Relaxed structures: CsGeO6I

One point defect at a time was put into CsGeO6I: I interstitial; H interstitial; F interstitial. The perfect cell has 27 atoms. Its lattice was held, and the atoms relaxed.

CsGeO6I (P312), relaxed in r2SCAN:
{"group": "P312", "cell": {"a": 5.042, "c": 6.881}, "sites": [["Cs", "1a", 0, 0, 0], ["Ge", "1f", "2/3", "1/3", 0.5], ["I", "1d", "1/3", "2/3", 0.5], ["O", "6l", 0.002, 0.3845, 0.3443]]}

CsGeO6I (P312), relaxed in r2SCAN+D3(BJ)-ATM:
{"group": "P312", "cell": {"a": 5.029, "c": 6.848}, "sites": [["Cs", "1a", 0, 0, 0], ["Ge", "1f", "2/3", "1/3", 0.5], ["I", "1d", "1/3", "2/3", 0.5], ["O", "6l", 0.0019, 0.3838, 0.3436]]}

A neutral I interstitial in CsGeO6I (P312), 27-atom cell, relaxed in r2SCAN:
28
Lattice="-2.5208 4.3661 -6.8808 -5.0416 0 6.8808 2.5208 4.3661 6.8808" pbc="T T T"
O -0.889 1.627 -2.365
O -5.512 4.38 -2.357
O -0.928 7.17 -2.402
Cs -7.472 4.352 0
Cs -3.346 4.392 -0.012
O 0.682 4.309 2.156
O -1.516 2.665 2.305
O -1.488 6.106 2.296
O -4.008 1.671 2.427
O -6.454 2.804 2.402
O -3.994 7.039 2.389
O -4.334 4.343 2.566
Ge 0.074 2.883 3.324
I -2.431 1.463 3.44
I 0.089 5.871 3.358
Ge -2.431 7.283 3.44
I -4.95 5.871 3.523
Ge -4.935 2.883 3.557
O -0.527 4.343 4.315
O -0.854 1.671 4.454
O -0.868 7.039 4.492
O -3.345 2.665 4.575
O -3.374 6.106 4.585
O -5.543 4.309 4.725
I -4.952 4.241 6.881
Cs -1.515 4.392 6.893
O -3.973 1.627 9.245
O 0.651 4.38 9.238

A neutral I interstitial in CsGeO6I (P312), 27-atom cell, relaxed in PBEsol:
28
Lattice="-2.531 4.3839 -6.8008 -5.0621 0 6.8008 2.531 4.3839 6.8008" pbc="T T T"
O -0.889 1.635 -2.319
O -5.532 4.397 -2.305
O -0.939 7.196 -2.34
Cs -7.503 4.384 0
Cs -3.302 4.404 -0.011
O 0.698 4.314 2.109
O -1.499 6.134 2.24
O -1.514 2.677 2.256
O -6.474 2.812 2.34
O -4.004 7.067 2.336
O -4.021 1.682 2.368
O -4.364 4.356 2.51
Ge 0.075 2.89 3.293
I 0.088 5.898 3.316
I -2.441 1.469 3.4
Ge -2.441 7.313 3.4
Ge -4.956 2.89 3.508
I -4.97 5.898 3.485
O -0.517 4.356 4.291
O -0.861 1.682 4.433
O -3.367 2.677 4.545
O -0.877 7.067 4.465
O -3.382 6.134 4.561
O -5.579 4.314 4.691
I -4.972 4.276 6.801
Cs -1.58 4.404 6.812
O -3.992 1.635 9.12
O 0.651 4.397 9.105

A neutral I interstitial in CsGeO6I (P312), 27-atom cell, relaxed in r2SCAN+D3(BJ)-ATM:
28
Lattice="-2.5144 4.355 -6.8479 -5.0287 0 6.8479 2.5144 4.355 6.8479" pbc="T T T"
O -0.926 7.155 -2.385
O -0.885 1.62 -2.347
O -5.502 4.369 -2.342
Cs -7.453 4.338 0
Cs -3.335 4.383 -0.011
O 0.693 4.299 2.146
O -1.514 2.662 2.289
O -1.485 6.087 2.278
O -4 1.664 2.412
O -6.438 2.8 2.385
O -3.985 7.024 2.374
O -4.315 4.331 2.554
Ge 0.074 2.876 3.308
I 0.089 5.855 3.341
I -2.425 1.46 3.424
Ge -2.425 7.264 3.424
Ge -4.923 2.876 3.54
I -4.938 5.855 3.507
O -0.534 4.331 4.294
O -0.849 1.664 4.436
O -0.864 7.024 4.474
O -3.336 2.662 4.559
O -3.364 6.087 4.57
O -5.542 4.299 4.702
I -4.939 4.227 6.848
Cs -1.514 4.383 6.859
O -3.964 1.62 9.195
O 0.653 4.369 9.19

A neutral H interstitial in CsGeO6I (P312), 27-atom cell, spin-polarized, relaxed in r2SCAN:
28
Lattice="-2.5208 4.3661 -6.8808 -5.0416 0 6.8808 2.5208 4.3661 6.8808" pbc="T T T"
O -1.023 1.78 -2.384
H -2.568 5.315 -2.387
Cs -0.043 0.068 -0.039
Cs -2.486 4.193 0.145
O -4.045 7.068 2.216
O -4.109 1.783 2.334
O -4.485 4.422 2.323
O 0.61 4.489 2.318
O -1.536 6.085 2.303
O -1.493 2.776 2.433
I -5.018 5.919 3.334
Ge -2.531 7.33 3.342
I -2.623 1.494 3.429
Ge -5.097 3.026 3.444
Ge 0.07 3.029 3.402
I -0.011 5.909 3.394
O -5.743 4.541 4.434
O -3.467 6.03 4.383
O -0.98 7.155 4.439
O -0.563 4.459 4.479
O -3.225 8.679 4.456
O -3.632 2.796 4.56
O -0.581 1.747 4.665
Cs -2.518 4.465 6.824
O -4.062 1.764 9.181
O 0.526 4.422 9.169
O -4.106 7.158 9.223
O -3.32 2.895 11.234

A neutral H interstitial in CsGeO6I (P312), 27-atom cell, spin-polarized, relaxed in PBEsol:
28
Lattice="-2.531 4.3839 -6.8008 -5.0621 0 6.8008 2.531 4.3839 6.8008" pbc="T T T"
O -5.747 4.338 -2.358
H -2.573 5.311 -2.404
O -1.022 1.786 -2.327
Cs -0.037 0.07 -0.037
Cs -2.505 4.245 0.151
O -4.057 7.103 2.179
O -4.131 1.796 2.28
O -4.499 4.44 2.282
O 0.614 4.513 2.263
O -1.546 6.112 2.265
O -1.494 2.791 2.366
Ge 0.068 3.044 3.344
I -5.042 5.945 3.301
Ge -2.54 7.362 3.319
I -2.626 1.503 3.384
Ge -5.114 3.035 3.408
I -0.01 5.934 3.361
O -0.563 4.467 4.449
O -5.785 4.558 4.402
O -3.489 6.062 4.373
O -0.985 7.178 4.426
O -3.641 2.804 4.536
O -0.605 1.723 4.589
Cs -2.523 4.479 6.749
O -4.071 1.779 9.039
O 0.532 4.432 9.042
O -4.123 7.191 9.099
O -3.354 2.902 11.132

A neutral H interstitial in CsGeO6I (P312), 27-atom cell, spin-polarized, relaxed in r2SCAN+D3(BJ)-ATM:
28
Lattice="-2.5144 4.355 -6.8479 -5.0287 0 6.8479 2.5144 4.355 6.8479" pbc="T T T"
O -1.019 1.773 -2.368
H -2.556 5.3 -2.376
Cs -0.045 0.067 -0.039
Cs -2.479 4.174 0.138
O -4.037 7.053 2.197
O -4.099 1.776 2.321
O -4.471 4.41 2.305
O 0.611 4.477 2.301
O -1.534 6.067 2.286
O -1.493 2.773 2.422
I -5.006 5.904 3.316
Ge -2.526 7.312 3.324
I -2.615 1.491 3.418
Ge -5.083 3.017 3.428
Ge 0.069 3.022 3.388
I -0.012 5.895 3.376
O -5.731 4.528 4.417
O -3.456 6.011 4.364
O -0.977 7.14 4.421
O -3.223 8.655 4.44
O -3.618 2.792 4.545
O -0.564 4.449 4.463
O -0.577 1.742 4.653
Cs -2.511 4.461 6.792
O -4.056 1.757 9.133
O 0.528 4.411 9.12
O -4.096 7.142 9.173
O -3.311 2.889 11.185

A neutral F interstitial in CsGeO6I (P312), 27-atom cell, spin-polarized, relaxed in r2SCAN:
{"group": "R32", "cell": {"a": 8.732, "c": 20.642}, "sites": [["Cs", "9e", 0, 0.3366, 0.5], ["F", "3b", 0, 0, 0.5], ["Ge", "3a", 0, 0, 0], ["Ge", "6c", 0, 0, 0.3339], ["I", "9d", 0, 0.667, 0], ["O", "18f", 0.0775, 0.8709, 0.0519], ["O", "18f", 0.0783, 0.8718, 0.718], ["O", "18f", 0.0798, 0.8719, 0.3851]]}

A neutral F interstitial in CsGeO6I (P312), 27-atom cell, spin-polarized, relaxed in PBEsol:
{"group": "R32", "cell": {"a": 8.768, "c": 20.402}, "sites": [["Cs", "9d", 0, 0.3276, 0], ["F", "3a", 0, 0, 0], ["Ge", "3b", 0, 0, 0.5], ["Ge", "6c", 0, 0, 0.1668], ["I", "9e", 0, 0.6672, 0.5], ["O", "18f", 0.0778, 0.8715, 0.553], ["O", "18f", 0.0785, 0.8716, 0.2195], ["O", "18f", 0.0798, 0.8723, 0.8858]]}

A neutral F interstitial in CsGeO6I (P312), 27-atom cell, spin-polarized, relaxed in r2SCAN+D3(BJ)-ATM:
{"group": "R32", "cell": {"a": 8.71, "c": 20.544}, "sites": [["Cs", "9d", 0, 0.3374, 0], ["F", "3a", 0, 0, 0], ["Ge", "3b", 0, 0, 0.5], ["Ge", "6c", 0, 0, 0.166], ["I", "9e", 0, 0.6669, 0.5], ["O", "18f", 0.0779, 0.8712, 0.5521], ["O", "18f", 0.0786, 0.872, 0.2182], ["O", "18f", 0.0803, 0.8722, 0.8853]]}
